Relaxed point defects in In2SnTe (R3m)

Each is one defect in a periodic cell, named by the atoms that it adds and removes. Nearby atoms may have rearranged, and its site needn't be the most stable one. Unless it was free, the lattice is the bulk crystal's, which may come from another functional.

One Te vacancy (In24Sn12Te11), relaxed in r2SCAN+rVV10:
47
Lattice="-9.4302 0 0 4.7151 -8.1668 0 -14.1453 8.1668 22.4539" pbc="T T T"
In -7.027 -4.057 0.007
In -2.403 -4.057 0.007
In -4.715 -0.053 0.007
In -9.43 0 0.049
Sn -7.082 -4.089 2.841
Sn -2.349 -4.089 2.841
Sn -4.715 0.01 2.841
Sn -9.43 0 2.86
In -4.715 -5.439 3.409
In -7.068 -1.364 3.409
In -2.362 -1.364 3.409
In 0 -5.445 3.523
Te -4.715 -5.438 6.384
Te -7.067 -1.364 6.384
Te -2.363 -1.364 6.384
Te 0 -5.445 6.559
In -4.715 -2.722 7.66
In -9.43 -2.629 7.754
In -11.707 1.315 7.754
In -7.153 1.315 7.754
Sn -4.715 -2.722 10.472
Sn -9.43 -2.499 10.613
Sn -11.594 1.249 10.613
Sn -7.266 1.249 10.613
In -7.124 -4.113 10.958
In -2.306 -4.113 10.958
In -4.715 0.059 10.958
In -9.43 0 12.399
Te -14.145 -0.008 13.872
Te -16.51 4.088 13.872
Te -11.78 4.088 13.872
In -11.376 -1.123 14.502
In -7.485 -1.123 14.502
In -9.43 2.246 14.502
In -14.145 2.722 14.956
Sn -11.725 -1.325 17.372
Sn -7.135 -1.325 17.372
Sn -9.43 2.65 17.372
Sn -14.145 2.722 17.779
In -18.86 5.445 17.807
In -16.536 1.342 18.259
In -11.754 1.342 18.259
In -14.145 5.483 18.259
Te -18.86 5.445 21.082
Te -16.517 1.353 21.243
Te -11.773 1.353 21.243
Te -14.145 5.461 21.243
